Relaxed point defects in AgAu2Sc3O6 (Cmcm)

Each is one defect in a periodic cell, named by the atoms that it adds and removes. Nearby atoms may have rearranged, and its site needn't be the most stable one. Unless it was free, the lattice is the bulk crystal's, which may come from another functional.

Sc in place of one Au atom (Ag16Au31O96Sc49, charge +2), relaxed in r2SCAN:
192
Lattice="-9.6595 -11.1599 0 9.6595 -11.1599 0 -9.6595 0 12.2829" pbc="T T T"
Sc -1.596 -19.528 0.003
Sc -0.007 -16.742 0.002
Sc 3.246 -16.734 0.001
Sc -4.829 -13.958 0.008
Sc -1.588 -13.953 -0.001
Sc 4.835 -13.95 0
Sc -0.001 -11.163 -0.001
Sc 3.241 -11.164 0.01
Sc 6.412 -11.161 -0.001
Sc 9.651 -11.159 -0.001
Sc -1.585 -8.369 0.007
Sc 1.585 -8.372 0.01
Sc 4.821 -8.373 0.007
Sc -3.235 -5.578 0.003
Sc 0.004 -5.581 0
Sc 3.241 -5.584 0.002
Sc 1.591 -2.798 0.005
O 0.023 -20.465 0.992
O -1.618 -17.665 1.038
O -6.454 -14.869 1.041
O -3.21 -14.874 1.037
O 0 -14.906 0.981
O 3.207 -14.884 1.038
O -4.848 -12.087 0.989
O -1.631 -12.081 1.038
O 1.614 -12.091 1.035
O 4.833 -12.11 0.978
O -0.014 -9.317 0.983
O 3.204 -9.297 1.038
O 6.456 -9.294 1.036
O -4.835 -6.546 0.991
O -1.625 -6.508 1.039
O 1.618 -6.501 1.036
O 4.828 -6.524 0.977
O -3.203 -3.717 1.037
O 0.007 -3.729 0.982
O -1.614 -0.921 1.038
O 1.637 -17.712 1.053
O -8.011 -12.046 1.054
O -6.452 -9.295 1.097
O -3.255 -9.288 1.052
Au -3.206 -20.453 3.069
Ag -4.84 -17.688 3.07
Au -1.615 -17.656 3.07
Au -6.46 -14.866 3.071
Au -3.211 -14.874 3.072
Ag -0.001 -14.881 3.071
Au 3.202 -14.88 3.072
Ag -4.807 -12.131 3.071
Au -1.626 -12.073 3.071
Au 1.614 -12.089 3.071
Ag 4.822 -12.101 3.071
Au -7.959 -11.959 3.071
Ag -9.712 -9.298 3.07
Sc -6.52 -9.294 3.07
Au -3.351 -9.29 3.07
Ag 0.012 -9.317 3.07
Au 3.208 -9.295 3.07
Au -7.979 -6.636 3.07
Ag -4.805 -6.493 3.07
Au -1.621 -6.513 3.07
Au 1.619 -6.5 3.07
Au -3.208 -3.714 3.072
Ag -0.006 -3.743 3.071
Au -1.614 -0.928 3.071
O -6.453 -9.293 5.044
O -3.203 -20.453 5.102
O -8.041 -17.66 5.104
O -1.619 -17.663 5.101
O -6.454 -14.867 5.102
O -3.21 -14.872 5.105
O -11.273 -12.08 5.103
O -1.632 -12.08 5.104
O 1.614 -12.09 5.107
O -8.011 -12.045 5.088
O -9.636 -9.304 5.148
O -3.256 -9.288 5.089
O 3.204 -9.297 5.102
O -8.023 -6.55 5.087
O -1.625 -6.506 5.101
O -6.453 -3.721 5.105
O -3.204 -3.714 5.106
O -4.831 -17.681 5.163
O -9.653 -14.887 5.16
O -0.001 -14.903 5.161
O -4.848 -12.086 5.153
O -0.014 -9.316 5.157
O -4.835 -6.545 5.15
O -4.827 -0.949 5.165
Sc -4.838 -19.531 6.13
Sc -9.656 -16.74 6.14
Sc -6.418 -16.742 6.138
Sc -3.25 -16.742 6.143
Sc -0.008 -16.74 6.138
Sc -8.069 -13.956 6.139
Sc -4.829 -13.957 6.136
Sc -1.588 -13.951 6.145
Sc -11.242 -13.949 6.146
Sc 1.584 -13.95 6.147
Sc -12.907 -11.16 6.142
Sc -9.668 -11.158 6.141
Sc -3.241 -11.165 6.144
Sc -0.001 -11.162 6.143
Sc 3.241 -11.163 6.131
Sc -11.256 -8.367 6.135
Sc -1.585 -8.368 6.132
Sc 1.585 -8.371 6.129
Sc -6.413 -5.573 6.14
Sc -3.235 -5.576 6.138
Sc -4.825 -2.788 6.144
Sc -6.413 -11.174 6.21
Sc -8.086 -8.368 6.214
Sc -4.822 -8.357 6.203
O -4.832 -21.377 7.105
O -4.833 -15.791 7.112
O -9.643 -12.996 7.102
O -0.005 -13.009 7.115
O -4.832 -10.213 7.123
O -9.665 -7.427 7.12
O -0.007 -7.431 7.102
O -4.829 -4.649 7.107
O -6.456 -18.608 7.168
O -3.209 -18.611 7.168
O -8.039 -15.81 7.176
O -1.62 -15.821 7.172
O -12.862 -13.026 7.178
O -6.45 -13.028 7.18
O -3.219 -13.022 7.169
O -11.272 -10.23 7.171
O -8.041 -10.238 7.183
O -1.636 -10.229 7.168
O 1.617 -10.236 7.167
O -6.452 -7.445 7.181
O -3.208 -7.445 7.177
O -8.041 -4.675 7.165
O -1.62 -4.657 7.172
O -6.451 -1.872 7.172
Ag -9.674 -18.584 9.199
Au -6.452 -18.608 9.2
Au -11.278 -15.818 9.212
Au -8.041 -15.825 9.216
Ag -4.829 -15.799 9.214
Au -1.62 -15.818 9.212
Au -12.871 -13.027 9.216
Ag -9.659 -13.009 9.208
Au -6.451 -13.031 9.22
Au -3.211 -13.027 9.21
Ag 0.001 -13.009 9.218
Ag -14.485 -10.222 9.198
Au -11.284 -10.232 9.213
Au -8.045 -10.238 9.225
Ag -4.825 -10.22 9.226
Au -1.624 -10.232 9.21
Au 1.615 -10.238 9.199
Au -12.871 -7.449 9.205
Ag -9.674 -7.424 9.223
Au -6.454 -7.447 9.222
Au -3.212 -7.449 9.217
Au -8.042 -4.665 9.208
Ag -4.83 -4.639 9.211
Au -6.451 -1.871 9.206
O -6.452 -18.607 11.242
O -16.11 -13.03 11.246
O -3.202 -13.028 11.248
O -17.699 -10.239 11.241
O -12.868 -7.446 11.245
O -8.039 -4.65 11.248
O -9.664 -18.588 11.302
O -14.493 -15.792 11.313
O -11.279 -15.822 11.253
O -8.04 -15.836 11.259
O -4.829 -15.809 11.318
O -12.878 -13.024 11.257
O -9.665 -13.011 11.31
O -6.451 -13.034 11.254
O -14.492 -10.215 11.301
O -11.296 -10.231 11.256
O -8.043 -10.238 11.257
O -4.832 -10.219 11.318
O -1.612 -10.232 11.252
O -3.209 -7.451 11.253
O -9.667 -7.431 11.321
O -6.457 -7.448 11.254
O -11.28 -4.658 11.252
O -9.643 -1.838 11.323
Sc -8.086 -19.529 12.208
Sc -16.072 -11.175 12.216
Sc -14.48 -8.358 12.22
Sc -12.91 -16.743 12.28
Sc -8.075 -13.952 12.28
Sc -12.9 -11.166 12.281
Sc -11.242 -2.791 12.28
